Relaxed structures: amorphous Al0.7B0.3N1 on GaN

The learned potential PET-MAD made the insulator by melting and quenching. DFT then relaxed each cell, the stacks only partly.

A periodic stack with two interfaces, and hydrogen caps where the channel is cut (Al56B24Ga120H18N206), relaxed in r2SCAN:
424
Lattice="9.5674 5.5237 0 -9.5674 5.5237 0 0 0 47.9224" pbc="T T T"
Ga -3.164 5.552 0.014
Ga 1.649 8.316 0.045
Ga -4.692 2.771 0.099
Ga 1.569 2.775 0.081
Ga 4.74 2.756 0.105
Ga -6.293 5.472 0.054
N -3.087 1.843 0.613
N -0.012 1.884 0.617
N -1.53 4.63 0.559
N 1.645 4.633 0.595
N 4.825 4.606 0.649
N -3.159 7.42 0.593
N 3.248 7.368 0.633
N -1.487 10.125 0.626
N -7.91 4.607 0.675
N -6.412 7.335 0.682
N 0.055 7.396 0.698
N -4.701 4.597 0.76
Ga -1.584 4.596 2.55
Ga -3.164 1.843 2.572
Ga -0.014 1.844 2.574
Ga -7.971 4.605 2.599
Ga 1.6 4.615 2.579
Ga 4.789 4.612 2.597
Ga -6.388 7.355 2.629
Ga -3.177 7.374 2.579
Ga 0.003 7.372 2.611
Ga 3.193 7.366 2.596
Ga -1.574 10.123 2.567
Ga -4.775 4.603 2.651
N 0 0 3.237
N -4.784 2.762 3.237
N -1.595 2.762 3.237
N 1.595 2.762 3.237
N 4.784 2.762 3.237
N -6.378 5.524 3.237
N -3.189 5.524 3.237
N 0 5.524 3.237
N 3.189 5.524 3.237
N 6.378 5.524 3.237
N -1.595 8.286 3.237
N 1.595 8.286 3.237
Ga 0 0 5.194
Ga -4.784 2.762 5.194
Ga -1.595 2.762 5.194
Ga 1.595 2.762 5.194
Ga 4.784 2.762 5.194
Ga -6.378 5.524 5.194
Ga -3.189 5.524 5.194
Ga 0 5.524 5.194
Ga 3.189 5.524 5.194
Ga 6.378 5.524 5.194
Ga -1.595 8.286 5.194
Ga 1.595 8.286 5.194
N -3.189 1.841 5.835
N 0 1.841 5.835
N 3.189 1.841 5.835
N -7.973 4.603 5.835
N -4.784 4.603 5.835
N -1.595 4.603 5.835
N 1.595 4.603 5.835
N 4.784 4.603 5.835
N 7.973 4.603 5.835
N -3.189 7.365 5.835
N 0 7.365 5.835
N 3.189 7.365 5.835
Ga -3.189 1.841 7.792
Ga 0 1.841 7.792
Ga 3.189 1.841 7.792
Ga -7.973 4.603 7.792
Ga -4.784 4.603 7.792
Ga -1.595 4.603 7.792
Ga 1.595 4.603 7.792
Ga 4.784 4.603 7.792
Ga 7.973 4.603 7.792
Ga -3.189 7.365 7.792
Ga 0 7.365 7.792
Ga 3.189 7.365 7.792
N 0 0 8.432
N -4.784 2.762 8.432
N -1.595 2.762 8.432
N 1.595 2.762 8.432
N 4.784 2.762 8.432
N -6.378 5.524 8.432
N -3.189 5.524 8.432
N 0 5.524 8.432
N 3.189 5.524 8.432
N 6.378 5.524 8.432
N -1.595 8.286 8.432
N 1.595 8.286 8.432
Ga 0 0 10.389
Ga -4.784 2.762 10.389
Ga -1.595 2.762 10.389
Ga 1.595 2.762 10.389
Ga 4.784 2.762 10.389
Ga -6.378 5.524 10.389
Ga -3.189 5.524 10.389
Ga 0 5.524 10.389
Ga 3.189 5.524 10.389
Ga 6.378 5.524 10.389
Ga -1.595 8.286 10.389
Ga 1.595 8.286 10.389
N -3.189 1.841 11.029
N 0 1.841 11.029
N 3.189 1.841 11.029
N -7.973 4.603 11.029
N -4.784 4.603 11.029
N -1.595 4.603 11.029
N 1.595 4.603 11.029
N 4.784 4.603 11.029
N 7.973 4.603 11.029
N -3.189 7.365 11.029
N 0 7.365 11.029
N 3.189 7.365 11.029
H -3.189 1.841 12.049
H 0 1.841 12.049
H 3.189 1.841 12.049
H -7.973 4.603 12.049
H -1.595 4.603 12.049
H 4.784 4.603 12.049
H -3.189 7.365 12.049
H 0 7.365 12.049
H 3.189 7.365 12.049
H -3.189 1.841 16.009
H 0 1.841 16.009
H 3.189 1.841 16.009
H -7.973 4.603 16.009
H -1.595 4.603 16.009
H 4.784 4.603 16.009
H -3.189 7.365 16.009
H 0 7.365 16.009
H 3.189 7.365 16.009
N -3.189 1.841 17.029
N 0 1.841 17.029
N 3.189 1.841 17.029
N -7.973 4.603 17.029
N -4.784 4.603 17.029
N -1.595 4.603 17.029
N 1.595 4.603 17.029
N 4.784 4.603 17.029
N 7.973 4.603 17.029
N -3.189 7.365 17.029
N 0 7.365 17.029
N 3.189 7.365 17.029
Ga 0 0 17.669
Ga -4.784 2.762 17.669
Ga -1.595 2.762 17.669
Ga 1.595 2.762 17.669
Ga 4.784 2.762 17.669
Ga -6.378 5.524 17.669
Ga -3.189 5.524 17.669
Ga 0 5.524 17.669
Ga 3.189 5.524 17.669
Ga 6.378 5.524 17.669
Ga -1.595 8.286 17.669
Ga 1.595 8.286 17.669
N 0 0 19.626
N -4.784 2.762 19.626
N -1.595 2.762 19.626
N 1.595 2.762 19.626
N 4.784 2.762 19.626
N -6.378 5.524 19.626
N -3.189 5.524 19.626
N 0 5.524 19.626
N 3.189 5.524 19.626
N 6.378 5.524 19.626
N -1.595 8.286 19.626
N 1.595 8.286 19.626
Ga -3.189 1.841 20.266
Ga 0 1.841 20.266
Ga 3.189 1.841 20.266
Ga -7.973 4.603 20.266
Ga -4.784 4.603 20.266
Ga -1.595 4.603 20.266
Ga 1.595 4.603 20.266
Ga 4.784 4.603 20.266
Ga 7.973 4.603 20.266
Ga -3.189 7.365 20.266
Ga 0 7.365 20.266
Ga 3.189 7.365 20.266
N -3.189 1.841 22.223
N 0 1.841 22.223
N 3.189 1.841 22.223
N -7.973 4.603 22.223
N -4.784 4.603 22.223
N -1.595 4.603 22.223
N 1.595 4.603 22.223
N 4.784 4.603 22.223
N 7.973 4.603 22.223
N -3.189 7.365 22.223
N 0 7.365 22.223
N 3.189 7.365 22.223
Ga 0 0 22.863
Ga -4.784 2.762 22.863
Ga -1.595 2.762 22.863
Ga 1.595 2.762 22.863
Ga 4.784 2.762 22.863
Ga -6.378 5.524 22.863
Ga -3.189 5.524 22.863
Ga 0 5.524 22.863
Ga 3.189 5.524 22.863
Ga 6.378 5.524 22.863
Ga -1.595 8.286 22.863
Ga 1.595 8.286 22.863
N 0 0 24.82
N -4.784 2.762 24.82
N -1.595 2.762 24.82
N 1.595 2.762 24.82
N 4.784 2.762 24.82
N -6.378 5.524 24.82
N -3.189 5.524 24.82
N 0 5.524 24.82
N 3.189 5.524 24.82
N 6.378 5.524 24.82
N -1.595 8.286 24.82
N 1.595 8.286 24.82
Ga -3.199 1.868 25.43
Ga 4.756 4.586 25.436
Ga -1.573 10.115 25.438
Ga -0.009 1.832 25.488
Ga 3.188 1.845 25.458
Ga -4.783 4.602 25.463
Ga -1.603 4.611 25.472
Ga 1.589 4.598 25.479
Ga -3.194 7.375 25.504
Ga -0.008 7.368 25.49
Ga 3.192 7.362 25.504
Ga 1.577 10.117 25.454
N -0.09 1.796 27.44
N 3.161 1.833 27.38
N -4.82 4.594 27.392
N -1.666 4.613 27.407
N 1.564 4.566 27.418
N 4.744 4.58 27.415
N 7.935 4.605 27.403
N -0.065 7.37 27.436
N 6.307 7.372 27.402
N 1.493 10.076 27.373
N 3.192 7.325 27.468
N -3.238 7.419 27.464
Ga 6.334 5.523 27.697
Ga -6.473 5.485 27.945
Ga -0.041 5.506 28.045
Ga 1.54 2.684 28.062
Ga -1.675 2.772 28.064
Ga 3.157 5.461 28.137
Ga -3.267 5.569 28.079
Ga 1.572 8.241 28.084
Ga -4.818 2.795 28.154
Ga 4.699 2.766 28.156
Ga -1.643 8.33 28.17
Ga -0.052 10.997 28.153
N -6.594 5.413 29.799
N 1.465 2.538 29.958
N -1.901 2.791 29.977
N -0.063 5.461 29.959
N -3.336 5.691 30.018
N 1.626 8.132 29.996
N -4.669 2.868 30.131
N 4.557 2.864 30.127
N 3.198 5.262 30.073
N -1.642 8.535 30.127
N -0.181 10.847 30.13
Al -1.733 4.708 30.533
B -3.25 2.514 30.638
Al 1.476 4.372 30.555
Al -4.998 4.861 30.624
Al -6.473 7.133 30.62
Al -0.015 7.329 30.605
Al -0.192 1.727 30.724
Al 1.574 9.943 30.667
B -1.362 10.027 30.734
B 4.226 4.286 30.807
Al 3.167 7.163 30.765
Al -3.332 7.524 30.76
N 7.442 5.027 31.822
N -3.17 2.068 31.993
N 4.728 4.593 32.067
N -5.693 6.004 32.082
N 1.527 3.963 32.328
N -1.77 4.788 32.335
N -0.071 7.363 32.376
N 0.051 2.04 32.461
B 6.939 6.298 32.49
N 2.001 9.744 32.457
N 2.919 6.881 32.569
N -3.229 7.479 32.635
B 1.275 2.572 32.939
Al 6.283 3.843 32.893
B -6.71 5.226 32.975
Al -1.601 6.593 32.988
Al -0.335 3.945 33.067
Al 1.474 8.046 33.081
Al 4.566 6.137 33.215
Al -2.854 3.508 33.364
Al 2.251 5.185 33.448
Al -4.597 6.271 33.628
N 6.382 6.224 33.839
N 1.846 2.378 34.281
N -3.823 4.749 34.431
N -6.424 5.637 34.371
N -1.369 3.342 34.609
N 0.751 5.05 34.599
N 3.604 5.355 34.655
B -6.632 7.074 34.737
N 6.482 3.967 34.834
B 0.154 6.345 34.834
N -1.306 6.476 34.862
B 6.735 5.422 34.969
N 1.122 7.506 34.965
Al 0.634 3.311 35.331
N -5.464 7.661 35.425
Al 4.568 4.011 35.522
Al -2.305 4.941 35.511
Al -1.99 8.035 35.649
Al 2.751 6.693 35.742
Al -5.946 4.266 35.764
B 0.766 8.75 35.783
Al -1.669 2.357 36.129
N 4.099 7.906 36.181
N 7.108 6.152 36.255
N -0.579 9.049 36.28
N 1.848 9.471 36.382
N 0.062 2.6 36.91
Al -4.767 6.79 36.917
N -2.974 7.167 36.918
Al 5.322 6.665 36.965
N -2.334 3.91 37.139
N 4.722 4.944 37.096
Al 7.942 4.748 37.268
N -5.266 5.072 37.46
N 2.039 6.692 37.68
Al 3.325 8.136 37.947
Al 0.828 9.503 37.907
B -3.281 7.975 38.029
Al -0.748 3.884 38.131
B 0.547 6.783 38.128
Al -3.795 4.103 38.241
N 0.252 5.391 38.151
Al 0.357 1.514 38.342
B 1.7 5.378 38.276
N 9.211 5.379 38.444
Al 4.287 4.069 38.558
N -4.696 7.802 38.568
N 5.203 7.791 38.639
N -2.427 9.032 38.606
Al -6.424 5.351 38.927
N 0.029 7.895 38.896
N 2.523 4.53 39.13
N 2.335 9.244 39.105
N 2.006 1.383 39.182
B -1.214 8.528 39.364
N -0.296 2.84 39.634
N -3.459 5.218 39.792
Al 1.596 3.112 39.902
Al 5.699 6.675 39.998
N 4.719 5.123 40.106
B 3.3 5.496 40.131
Al -4.523 6.865 40.244
Al 8.823 5.374 40.269
Al 1.514 8.057 40.275
Al 6.409 4.062 40.534
B -7.597 6.232 40.546
B -2.5 4.978 40.67
N 2.649 6.6 40.732
N -1.264 9.098 40.674
N -6.15 5.923 40.844
N 7.183 6.062 40.919
N -8.779 5.788 41.185
N -3.797 8.088 41.305
Al -0.466 3.094 41.544
N -1.56 4.691 41.603
N 1.399 3.406 41.695
N 0.96 8.28 42.085
Al -0.905 8.299 42.313
B 1.624 4.389 42.535
Al 2.219 6.969 42.499
Al 0.795 10.143 42.626
Al -6.079 5.676 42.679
Al 7.65 6.176 42.758
B -1.591 5.382 42.901
Al -3.604 7.639 43.018
N -1.733 6.832 43.227
N -0.801 2.209 43.343
N -1.028 10.068 43.324
N 1.733 5.38 43.416
B 4.856 7.208 43.437
N -4.722 6.332 43.548
N 6.112 6.84 43.615
N 3.592 7.589 43.579
N -7.437 5.121 43.667
N -1.486 4.591 44.098
B -1.345 3.224 44.317
N -3.587 8.935 44.299
Al -1.966 9.55 44.886
Al 0.13 1.658 45.059
Al -1.653 6.158 45.102
Al 1.63 5.068 45.21
Al 4.973 4.475 45.334
Al -4.837 6.566 45.287
Al -7.636 4.695 45.376
Al 6.447 7.19 45.434
Al 3.339 7.502 45.416
N -1.471 2.533 45.719
N 1.514 3.118 45.709
B 2.822 2.849 45.845
N 3.368 5.612 45.886
B 0.294 7.562 45.897
N -1.096 8.121 45.925
N 1.624 8.287 45.947
N -4.573 2.9 46.042
B -4.582 4.411 45.985
N 6.477 5.411 46.035
N -3.439 5.485 46.042
N -8.986 5.739 46.043
N 0.217 6.063 45.974
N 4.127 2.711 46.116
N -5.89 5.123 46.108
Ga -1.535 2.809 47.717
Ga 3.274 5.541 47.848
Ga -9.471 5.556 47.819
Ga -1.503 8.307 47.843
Ga 6.483 5.488 47.916
Ga 0.057 5.606 47.884

A periodic stack with two interfaces, and hydrogen caps where the channel is cut (Al56B24Ga120H18N206), relaxed in r2SCAN:
424
Lattice="9.5674 5.5237 0 -9.5674 5.5237 0 0 0 48.5818" pbc="T T T"
Ga -6.366 5.507 -0.005
Ga 0.053 5.468 0.007
Ga -4.726 8.246 0.031
Ga -3.164 5.528 0.066
Ga 1.595 8.227 0.09
N -3.149 1.828 0.596
N 0.049 1.832 0.561
N -4.765 4.586 0.644
N -1.574 4.554 0.615
N 4.839 4.589 0.61
N 1.589 10.119 0.618
N 1.645 4.577 0.662
N -6.322 7.327 0.663
N -3.162 7.342 0.732
N -0.001 7.315 0.679
N 3.229 7.348 0.674
N -1.56 10.085 0.651
Ga 0.008 1.844 2.542
Ga -3.18 1.843 2.567
Ga -7.977 4.609 2.58
Ga -4.785 4.603 2.595
Ga -1.589 4.593 2.577
Ga 1.602 4.598 2.586
Ga 4.791 4.603 2.578
Ga -6.374 7.363 2.59
Ga -3.187 7.366 2.632
Ga -0.007 7.357 2.605
Ga 3.197 7.36 2.605
Ga -1.588 10.12 2.59
N 0 0 3.237
N -4.784 2.762 3.237
N -1.595 2.762 3.237
N 1.595 2.762 3.237
N 4.784 2.762 3.237
N -6.378 5.524 3.237
N -3.189 5.524 3.237
N 0 5.524 3.237
N 3.189 5.524 3.237
N 6.378 5.524 3.237
N -1.595 8.286 3.237
N 1.595 8.286 3.237
Ga 0 0 5.194
Ga -4.784 2.762 5.194
Ga -1.595 2.762 5.194
Ga 1.595 2.762 5.194
Ga 4.784 2.762 5.194
Ga -6.378 5.524 5.194
Ga -3.189 5.524 5.194
Ga 0 5.524 5.194
Ga 3.189 5.524 5.194
Ga 6.378 5.524 5.194
Ga -1.595 8.286 5.194
Ga 1.595 8.286 5.194
N -3.189 1.841 5.835
N 0 1.841 5.835
N 3.189 1.841 5.835
N -7.973 4.603 5.835
N -4.784 4.603 5.835
N -1.595 4.603 5.835
N 1.595 4.603 5.835
N 4.784 4.603 5.835
N 7.973 4.603 5.835
N -3.189 7.365 5.835
N 0 7.365 5.835
N 3.189 7.365 5.835
Ga -3.189 1.841 7.792
Ga 0 1.841 7.792
Ga 3.189 1.841 7.792
Ga -7.973 4.603 7.792
Ga -4.784 4.603 7.792
Ga -1.595 4.603 7.792
Ga 1.595 4.603 7.792
Ga 4.784 4.603 7.792
Ga 7.973 4.603 7.792
Ga -3.189 7.365 7.792
Ga 0 7.365 7.792
Ga 3.189 7.365 7.792
N 0 0 8.432
N -4.784 2.762 8.432
N -1.595 2.762 8.432
N 1.595 2.762 8.432
N 4.784 2.762 8.432
N -6.378 5.524 8.432
N -3.189 5.524 8.432
N 0 5.524 8.432
N 3.189 5.524 8.432
N 6.378 5.524 8.432
N -1.595 8.286 8.432
N 1.595 8.286 8.432
Ga 0 0 10.389
Ga -4.784 2.762 10.389
Ga -1.595 2.762 10.389
Ga 1.595 2.762 10.389
Ga 4.784 2.762 10.389
Ga -6.378 5.524 10.389
Ga -3.189 5.524 10.389
Ga 0 5.524 10.389
Ga 3.189 5.524 10.389
Ga 6.378 5.524 10.389
Ga -1.595 8.286 10.389
Ga 1.595 8.286 10.389
N -3.189 1.841 11.029
N 0 1.841 11.029
N 3.189 1.841 11.029
N -7.973 4.603 11.029
N -4.784 4.603 11.029
N -1.595 4.603 11.029
N 1.595 4.603 11.029
N 4.784 4.603 11.029
N 7.973 4.603 11.029
N -3.189 7.365 11.029
N 0 7.365 11.029
N 3.189 7.365 11.029
H -3.189 1.841 12.049
H 0 1.841 12.049
H 3.189 1.841 12.049
H -7.973 4.603 12.049
H -1.595 4.603 12.049
H 4.784 4.603 12.049
H -3.189 7.365 12.049
H 0 7.365 12.049
H 3.189 7.365 12.049
H -3.189 1.841 16.009
H 0 1.841 16.009
H 3.189 1.841 16.009
H -7.973 4.603 16.009
H -1.595 4.603 16.009
H 4.784 4.603 16.009
H -3.189 7.365 16.009
H 0 7.365 16.009
H 3.189 7.365 16.009
N -3.189 1.841 17.029
N 0 1.841 17.029
N 3.189 1.841 17.029
N -7.973 4.603 17.029
N -4.784 4.603 17.029
N -1.595 4.603 17.029
N 1.595 4.603 17.029
N 4.784 4.603 17.029
N 7.973 4.603 17.029
N -3.189 7.365 17.029
N 0 7.365 17.029
N 3.189 7.365 17.029
Ga 0 0 17.669
Ga -4.784 2.762 17.669
Ga -1.595 2.762 17.669
Ga 1.595 2.762 17.669
Ga 4.784 2.762 17.669
Ga -6.378 5.524 17.669
Ga -3.189 5.524 17.669
Ga 0 5.524 17.669
Ga 3.189 5.524 17.669
Ga 6.378 5.524 17.669
Ga -1.595 8.286 17.669
Ga 1.595 8.286 17.669
N 0 0 19.626
N -4.784 2.762 19.626
N -1.595 2.762 19.626
N 1.595 2.762 19.626
N 4.784 2.762 19.626
N -6.378 5.524 19.626
N -3.189 5.524 19.626
N 0 5.524 19.626
N 3.189 5.524 19.626
N 6.378 5.524 19.626
N -1.595 8.286 19.626
N 1.595 8.286 19.626
Ga -3.189 1.841 20.266
Ga 0 1.841 20.266
Ga 3.189 1.841 20.266
Ga -7.973 4.603 20.266
Ga -4.784 4.603 20.266
Ga -1.595 4.603 20.266
Ga 1.595 4.603 20.266
Ga 4.784 4.603 20.266
Ga 7.973 4.603 20.266
Ga -3.189 7.365 20.266
Ga 0 7.365 20.266
Ga 3.189 7.365 20.266
N -3.189 1.841 22.223
N 0 1.841 22.223
N 3.189 1.841 22.223
N -7.973 4.603 22.223
N -4.784 4.603 22.223
N -1.595 4.603 22.223
N 1.595 4.603 22.223
N 4.784 4.603 22.223
N 7.973 4.603 22.223
N -3.189 7.365 22.223
N 0 7.365 22.223
N 3.189 7.365 22.223
Ga 0 0 22.863
Ga -4.784 2.762 22.863
Ga -1.595 2.762 22.863
Ga 1.595 2.762 22.863
Ga 4.784 2.762 22.863
Ga -6.378 5.524 22.863
Ga -3.189 5.524 22.863
Ga 0 5.524 22.863
Ga 3.189 5.524 22.863
Ga 6.378 5.524 22.863
Ga -1.595 8.286 22.863
Ga 1.595 8.286 22.863
N 0 0 24.82
N -4.784 2.762 24.82
N -1.595 2.762 24.82
N 1.595 2.762 24.82
N 4.784 2.762 24.82
N -6.378 5.524 24.82
N -3.189 5.524 24.82
N 0 5.524 24.82
N 3.189 5.524 24.82
N 6.378 5.524 24.82
N -1.595 8.286 24.82
N 1.595 8.286 24.82
Ga -3.183 1.841 25.441
Ga -7.978 4.606 25.416
Ga -4.796 4.606 25.444
Ga -1.607 4.606 25.395
Ga -0.001 1.841 25.485
Ga 3.185 1.847 25.495
Ga 1.602 4.604 25.511
Ga 4.779 4.62 25.495
Ga -3.193 7.382 25.48
Ga -0.011 7.37 25.457
Ga 3.193 7.359 25.455
Ga -1.593 10.123 25.479
N -1.684 4.65 27.29
N 1.549 10.121 27.325
N -3.164 1.864 27.362
N -4.858 4.631 27.388
N -0.034 7.37 27.421
N 3.19 7.378 27.402
N -1.596 10.112 27.436
N -0.032 1.847 27.466
N 3.149 1.866 27.476
N 1.573 4.621 27.531
N 4.755 4.689 27.456
N -3.235 7.429 27.452
Ga 1.587 8.28 27.95
Ga -4.747 2.77 28.012
Ga -1.624 2.844 28.009
Ga -6.474 5.522 28.042
Ga -0.109 5.513 27.985
Ga -3.289 5.569 27.964
Ga 4.725 2.855 28.126
Ga 6.416 5.578 28.079
Ga -0.004 11.029 28.068
Ga 1.548 2.748 28.192
Ga 3.173 5.599 28.195
Ga -1.614 8.29 28.163
N -4.63 2.807 29.891
N -1.748 3.348 29.898
N -0.649 5.499 29.866
N 4.758 3.055 30.038
B -2.001 4.825 29.96
N -6.792 5.154 29.952
N -3.328 5.527 30.003
N 6.637 5.698 29.988
N 1.581 8.337 29.953
B 1.541 9.81 29.98
N 0.287 10.636 30.008
N 1.406 2.664 30.153
N 3.392 5.877 30.206
N -1.586 8.234 30.163
Al 0.07 7.153 30.531
Al -5.003 4.521 30.577
Al -3.308 7.401 30.637
Al -2.966 2.08 30.65
Al -0.039 3.849 30.709
Al 5.048 4.9 30.664
Al 3.322 7.747 30.655
Al -1.475 10.112 30.697
Al 1.403 0.884 30.962
Al 3.088 2.876 31.017
B 2.472 5.47 31.335
N 1.242 6.129 31.694
N -5.786 3.509 32.028
N 2.883 4.341 32.141
N -6.399 6.979 32.241
N -2.427 2.022 32.365
N -3.739 7.352 32.384
N -0.207 4.153 32.545
N 5.283 4.885 32.529
N 7.95 4.661 32.555
N 0.424 0.833 32.676
B 0.654 5.337 32.825
B -5.095 7.478 32.816
B 4.062 4.221 32.954
Al -0.795 2.377 33.086
B -6.19 4.123 33.101
B -0.346 10.624 33.106
Al 6.599 6.033 33.181
Al -3.201 8.887 33.318
Al -7.565 6.573 33.691
N 4.312 3.061 33.845
N -6.842 4.8 34.095
N 0.671 5.732 34.223
B 1.564 9.321 34.25
N 0.223 9.796 34.154
Al -0.746 4.561 34.504
N 1.894 8.026 34.648
N -0.737 2.755 34.932
N 6.526 6.006 34.979
B 1.425 6.717 34.963
N -2.608 8.554 35.07
Al -0.821 8.795 35.226
N -2.295 5.255 35.297
N 2.065 1.56 35.506
Al 3.693 2.646 35.568
Al -2.136 1.777 35.817
Al -3.036 6.894 35.893
B -2.805 4.249 36.037
Al 5.893 4.624 35.951
Al -6.333 5.557 35.966
N -4.874 6.666 36.196
Al 0.461 2.228 36.389
N 4.033 4.237 36.453
N 1.682 6.507 36.464
Al 1.957 8.391 36.562
N -3.208 3.218 36.801
N -0.085 8.214 36.8
N -6.403 4.097 37.048
B 0.352 6.81 37.121
Al 2.491 5.025 37.225
N -1.022 1.398 37.277
N 1.138 3.645 37.59
N 6.469 4.519 37.703
N -2.626 7.175 37.72
Al -1.744 8.733 37.909
N -0.205 5.88 37.981
Al -4.4 6.753 38.084
Al -4.959 3.769 38.157
B 0.025 4.475 38.208
Al -2.023 2.653 38.294
Al 4.725 4.146 38.275
Al 7.627 5.744 38.536
Al -1.954 5.779 38.775
N -3.904 5.158 38.884
N 4.182 2.477 38.956
Al 2.407 3.133 39.015
N -1.092 3.992 39.033
N 3.141 4.99 39.014
N -0.899 9.892 39.108
N 6.753 7.037 39.416
B 0.183 9.29 39.518
N 1.064 8.376 39.87
N 4.186 8.599 39.877
N 1.916 2.312 40.516
Al -4.444 4.644 40.57
N -1.429 6.129 40.66
Al 5.626 7.584 40.663
Al 3.054 5.407 40.846
Al 2.62 8.201 40.812
Al -1.463 4.201 40.886
Al -5.276 7.753 40.859
Al 0.122 7.176 40.983
B 0.909 2.876 41.126
N -3.397 7.804 41.236
B -2.135 7.185 41.332
N -5.574 5.93 41.363
N -3.158 3.694 41.57
N 1.757 6.544 41.62
N 3.976 3.951 41.707
N 4.601 6.339 41.677
B -2.61 8.93 41.734
N -0.05 3.522 41.798
B 5.102 4.935 41.792
B -6.38 5.05 41.921
N 6.505 4.716 42.002
N -1.242 8.301 41.995
N 2.667 9.383 42.296
Al -3.143 3.677 43.463
Al 1.501 6.361 43.527
Al 0.211 3.591 43.593
Al 3.544 3.7 43.557
Al 4.419 6.75 43.551
Al 6.593 5.45 43.707
Al -0.563 8.716 43.73
B 2.305 8.997 43.667
B -5.073 6.192 43.969
N 1.813 4.525 44.081
N -5.739 7.371 44.148
N 6.109 7.357 44.087
N -4.495 4.967 44.174
N 2.889 7.663 44.176
N 4.797 4.949 44.269
N 0.017 7.113 44.272
N 1.286 9.83 44.331
N -1.486 4.039 44.377
N -0.114 2.002 44.52
N 8.069 4.705 44.542
Al 0.105 0.243 44.685
B -1.096 2.779 45.178
Al 1.773 4.543 46.025
Al -4.758 4.675 46.044
B 7.997 4.97 46.038
Al -6.148 7.319 46.045
Al 6.265 7.381 45.986
Al 4.962 4.562 46.081
Al -1.622 4.805 46.076
Al -0.048 7.19 46.093
Al 3.136 7.393 46.097
Al 1.564 9.898 46.209
N -1.789 2.872 46.516
N -4.823 2.813 46.604
N -6.413 5.455 46.604
N 6.642 5.496 46.581
N 3.348 5.575 46.634
B -3.095 7.296 46.582
N -0.197 10.727 46.589
N 2.121 2.883 46.666
N 0.098 5.377 46.657
N -3.215 5.736 46.668
N -1.756 7.857 46.693
N -4.403 8.13 46.652
N 1.543 8.139 46.765
Ga -1.538 2.724 48.464
Ga 1.695 2.746 48.474
Ga 9.547 5.512 48.512
Ga -4.768 2.754 48.574
Ga 3.222 5.508 48.569
Ga 6.463 5.498 48.57
Ga -1.587 8.235 48.576
